Relaxed structures: Au2CrO2

Biaxial strain was applied to Au2CrO2 in the (0001) plane. Positive strain is tensile. The atoms and the rest of the lattice relaxed, so that the only stress is the imposed one.

Au2CrO2 (P-3m1), spin-polarized, relaxed in MS-PBEl (VASP):
{"group": "P-3m1", "cell": {"a": 2.925, "c": 8.835}, "sites": [["Au", "2d", "1/3", "2/3", 0.3712], ["Cr", "1a", 0, 0, 0], ["O", "2d", "1/3", "2/3", 0.1142]]}

Au2CrO2 (P-3m1), spin-polarized, relaxed in HISS (our DFT code):
{"group": "P-3m1", "cell": {"a": 2.951, "c": 8.658}, "sites": [["Au", "2d", "1/3", "2/3", 0.3657], ["Cr", "1a", 0, 0, 0], ["O", "2d", "1/3", "2/3", 0.1149]]}

Au2CrO2 (P-3m1), -1% biaxial strain in the (0001) plane, spin-polarized, relaxed in r2SCAN (our DFT code):
{"group": "P-3m1", "cell": {"a": 2.897, "c": 8.879}, "sites": [["Au", "2d", "1/3", "2/3", 0.3691], ["Cr", "1a", 0, 0, 0], ["O", "2d", "1/3", "2/3", 0.113]]}

Au2CrO2 (P-3m1), -1% biaxial strain in the (0001) plane, spin-polarized, relaxed in PBEsol (our DFT code):
{"group": "P-3m1", "cell": {"a": 2.862, "c": 8.906}, "sites": [["Au", "2d", "1/3", "2/3", 0.3692], ["Cr", "1a", 0, 0, 0], ["O", "2d", "1/3", "2/3", 0.1129]]}

Au2CrO2 (P-3m1), -1% biaxial strain in the (0001) plane, spin-polarized, relaxed in r2SCAN+rVV10 (our DFT code):
{"group": "P-3m1", "cell": {"a": 2.882, "c": 8.849}, "sites": [["Au", "2d", "1/3", "2/3", 0.369], ["Cr", "1a", 0, 0, 0], ["O", "2d", "1/3", "2/3", 0.1138]]}

Au2CrO2 (P-3m1), -1% biaxial strain in the (0001) plane, spin-polarized, relaxed in MS-PBEl (VASP):
{"group": "P-3m1", "cell": {"a": 2.896, "c": 8.897}, "sites": [["Au", "2d", "1/3", "2/3", 0.3709], ["Cr", "1a", 0, 0, 0], ["O", "2d", "1/3", "2/3", 0.1148]]}

Au2CrO2 (P-3m1), -1% biaxial strain in the (0001) plane, spin-polarized, relaxed in HSE06 (our DFT code):
{"group": "P-3m1", "cell": {"a": 2.918, "c": 8.763}, "sites": [["Au", "2d", "1/3", "2/3", 0.3662], ["Cr", "1a", 0, 0, 0], ["O", "2d", "1/3", "2/3", 0.115]]}

Au2CrO2 (P-3m1), -1% biaxial strain in the (0001) plane, spin-polarized, relaxed in HISS (our DFT code):
{"group": "P-3m1", "cell": {"a": 2.921, "c": 8.706}, "sites": [["Au", "2d", "1/3", "2/3", 0.3653], ["Cr", "1a", 0, 0, 0], ["O", "2d", "1/3", "2/3", 0.1156]]}

Au2CrO2 (P-3m1), -0.5% biaxial strain in the (0001) plane, spin-polarized, relaxed in r2SCAN (our DFT code):
{"group": "P-3m1", "cell": {"a": 2.912, "c": 8.849}, "sites": [["Au", "2d", "1/3", "2/3", 0.3692], ["Cr", "1a", 0, 0, 0], ["O", "2d", "1/3", "2/3", 0.1128]]}

Au2CrO2 (P-3m1), -0.5% biaxial strain in the (0001) plane, spin-polarized, relaxed in PBEsol (our DFT code):
{"group": "P-3m1", "cell": {"a": 2.877, "c": 8.868}, "sites": [["Au", "2d", "1/3", "2/3", 0.3693], ["Cr", "1a", 0, 0, 0], ["O", "2d", "1/3", "2/3", 0.1126]]}

Au2CrO2 (P-3m1), -0.5% biaxial strain in the (0001) plane, spin-polarized, relaxed in r2SCAN+rVV10 (our DFT code):
{"group": "P-3m1", "cell": {"a": 2.897, "c": 8.819}, "sites": [["Au", "2d", "1/3", "2/3", 0.3692], ["Cr", "1a", 0, 0, 0], ["O", "2d", "1/3", "2/3", 0.1135]]}

Au2CrO2 (P-3m1), -0.5% biaxial strain in the (0001) plane, spin-polarized, relaxed in MS-PBEl (VASP):
{"group": "P-3m1", "cell": {"a": 2.911, "c": 8.865}, "sites": [["Au", "2d", "1/3", "2/3", 0.371], ["Cr", "1a", 0, 0, 0], ["O", "2d", "1/3", "2/3", 0.1145]]}

Au2CrO2 (P-3m1), -0.5% biaxial strain in the (0001) plane, spin-polarized, relaxed in HSE06 (our DFT code):
{"group": "P-3m1", "cell": {"a": 2.933, "c": 8.736}, "sites": [["Au", "2d", "1/3", "2/3", 0.3664], ["Cr", "1a", 0, 0, 0], ["O", "2d", "1/3", "2/3", 0.1147]]}

Au2CrO2 (P-3m1), -0.5% biaxial strain in the (0001) plane, spin-polarized, relaxed in HISS (our DFT code):
{"group": "P-3m1", "cell": {"a": 2.936, "c": 8.683}, "sites": [["Au", "2d", "1/3", "2/3", 0.3655], ["Cr", "1a", 0, 0, 0], ["O", "2d", "1/3", "2/3", 0.1153]]}

Au2CrO2 (P-3m1), +0.5% biaxial strain in the (0001) plane, spin-polarized, relaxed in r2SCAN (our DFT code):
{"group": "P-3m1", "cell": {"a": 2.941, "c": 8.787}, "sites": [["Au", "2d", "1/3", "2/3", 0.3696], ["Cr", "1a", 0, 0, 0], ["O", "2d", "1/3", "2/3", 0.1122]]}

Au2CrO2 (P-3m1), +0.5% biaxial strain in the (0001) plane, spin-polarized, relaxed in PBEsol (our DFT code):
{"group": "P-3m1", "cell": {"a": 2.906, "c": 8.796}, "sites": [["Au", "2d", "1/3", "2/3", 0.3696], ["Cr", "1a", 0, 0, 0], ["O", "2d", "1/3", "2/3", 0.1121]]}

Au2CrO2 (P-3m1), +0.5% biaxial strain in the (0001) plane, spin-polarized, relaxed in r2SCAN+rVV10 (our DFT code):
{"group": "P-3m1", "cell": {"a": 2.926, "c": 8.758}, "sites": [["Au", "2d", "1/3", "2/3", 0.3696], ["Cr", "1a", 0, 0, 0], ["O", "2d", "1/3", "2/3", 0.1129]]}

Au2CrO2 (P-3m1), +0.5% biaxial strain in the (0001) plane, spin-polarized, relaxed in MS-PBEl (VASP):
{"group": "P-3m1", "cell": {"a": 2.94, "c": 8.801}, "sites": [["Au", "2d", "1/3", "2/3", 0.3714], ["Cr", "1a", 0, 0, 0], ["O", "2d", "1/3", "2/3", 0.1139]]}

Au2CrO2 (P-3m1), +0.5% biaxial strain in the (0001) plane, spin-polarized, relaxed in HSE06 (our DFT code):
{"group": "P-3m1", "cell": {"a": 2.963, "c": 8.683}, "sites": [["Au", "2d", "1/3", "2/3", 0.3668], ["Cr", "1a", 0, 0, 0], ["O", "2d", "1/3", "2/3", 0.1141]]}

Au2CrO2 (P-3m1), +0.5% biaxial strain in the (0001) plane, spin-polarized, relaxed in HISS (our DFT code):
{"group": "P-3m1", "cell": {"a": 2.965, "c": 8.633}, "sites": [["Au", "2d", "1/3", "2/3", 0.3659], ["Cr", "1a", 0, 0, 0], ["O", "2d", "1/3", "2/3", 0.1145]]}

Au2CrO2 (P-3m1), +1% biaxial strain in the (0001) plane, spin-polarized, relaxed in r2SCAN (our DFT code):
{"group": "P-3m1", "cell": {"a": 2.956, "c": 8.756}, "sites": [["Au", "2d", "1/3", "2/3", 0.3698], ["Cr", "1a", 0, 0, 0], ["O", "2d", "1/3", "2/3", 0.112]]}

Au2CrO2 (P-3m1), +1% biaxial strain in the (0001) plane, spin-polarized, relaxed in PBEsol (our DFT code):
{"group": "P-3m1", "cell": {"a": 2.92, "c": 8.762}, "sites": [["Au", "2d", "1/3", "2/3", 0.3697], ["Cr", "1a", 0, 0, 0], ["O", "2d", "1/3", "2/3", 0.1118]]}

Au2CrO2 (P-3m1), +1% biaxial strain in the (0001) plane, spin-polarized, relaxed in r2SCAN+rVV10 (our DFT code):
{"group": "P-3m1", "cell": {"a": 2.941, "c": 8.728}, "sites": [["Au", "2d", "1/3", "2/3", 0.3698], ["Cr", "1a", 0, 0, 0], ["O", "2d", "1/3", "2/3", 0.1126]]}

Au2CrO2 (P-3m1), +1% biaxial strain in the (0001) plane, spin-polarized, relaxed in MS-PBEl (VASP):
{"group": "P-3m1", "cell": {"a": 2.955, "c": 8.77}, "sites": [["Au", "2d", "1/3", "2/3", 0.3716], ["Cr", "1a", 0, 0, 0], ["O", "2d", "1/3", "2/3", 0.1137]]}

Au2CrO2 (P-3m1), +1% biaxial strain in the (0001) plane, spin-polarized, relaxed in HSE06 (our DFT code):
{"group": "P-3m1", "cell": {"a": 2.977, "c": 8.657}, "sites": [["Au", "2d", "1/3", "2/3", 0.3669], ["Cr", "1a", 0, 0, 0], ["O", "2d", "1/3", "2/3", 0.1138]]}

Au2CrO2 (P-3m1), +1% biaxial strain in the (0001) plane, spin-polarized, relaxed in HISS (our DFT code):
{"group": "P-3m1", "cell": {"a": 2.98, "c": 8.609}, "sites": [["Au", "2d", "1/3", "2/3", 0.3661], ["Cr", "1a", 0, 0, 0], ["O", "2d", "1/3", "2/3", 0.1142]]}

Au2CrO2 (P-3m1), +1% biaxial strain in the (0001) plane, other dimensions held, spin-polarized, relaxed in r2SCAN (our DFT code):
{"group": "P-3m1", "cell": {"a": 2.956, "c": 8.818}, "sites": [["Au", "2d", "1/3", "2/3", 0.3697], ["Cr", "1a", 0, 0, 0], ["O", "2d", "1/3", "2/3", 0.1116]]}

Au2CrO2 (P-3m1), +1% biaxial strain in the (0001) plane, other dimensions held, spin-polarized, relaxed in PBEsol (our DFT code):
{"group": "P-3m1", "cell": {"a": 2.92, "c": 8.832}, "sites": [["Au", "2d", "1/3", "2/3", 0.3698], ["Cr", "1a", 0, 0, 0], ["O", "2d", "1/3", "2/3", 0.1114]]}

Au2CrO2 (P-3m1), +1% biaxial strain in the (0001) plane, other dimensions held, spin-polarized, relaxed in r2SCAN+rVV10 (our DFT code):
{"group": "P-3m1", "cell": {"a": 2.941, "c": 8.79}, "sites": [["Au", "2d", "1/3", "2/3", 0.3697], ["Cr", "1a", 0, 0, 0], ["O", "2d", "1/3", "2/3", 0.1123]]}

Au2CrO2 (P-3m1), +1% biaxial strain in the (0001) plane, other dimensions held, spin-polarized, relaxed in MS-PBEl (VASP):
{"group": "P-3m1", "cell": {"a": 2.955, "c": 8.833}, "sites": [["Au", "2d", "1/3", "2/3", 0.3716], ["Cr", "1a", 0, 0, 0], ["O", "2d", "1/3", "2/3", 0.1133]]}

Au2CrO2 (P-3m1), +1% biaxial strain in the (0001) plane, other dimensions held, spin-polarized, relaxed in HSE06 (our DFT code):
{"group": "P-3m1", "cell": {"a": 2.977, "c": 8.71}, "sites": [["Au", "2d", "1/3", "2/3", 0.3666], ["Cr", "1a", 0, 0, 0], ["O", "2d", "1/3", "2/3", 0.1138]]}

Au2CrO2 (P-3m1), +1% biaxial strain in the (0001) plane, other dimensions held, spin-polarized, relaxed in HISS (our DFT code):
{"group": "P-3m1", "cell": {"a": 2.98, "c": 8.658}, "sites": [["Au", "2d", "1/3", "2/3", 0.3658], ["Cr", "1a", 0, 0, 0], ["O", "2d", "1/3", "2/3", 0.1141]]}
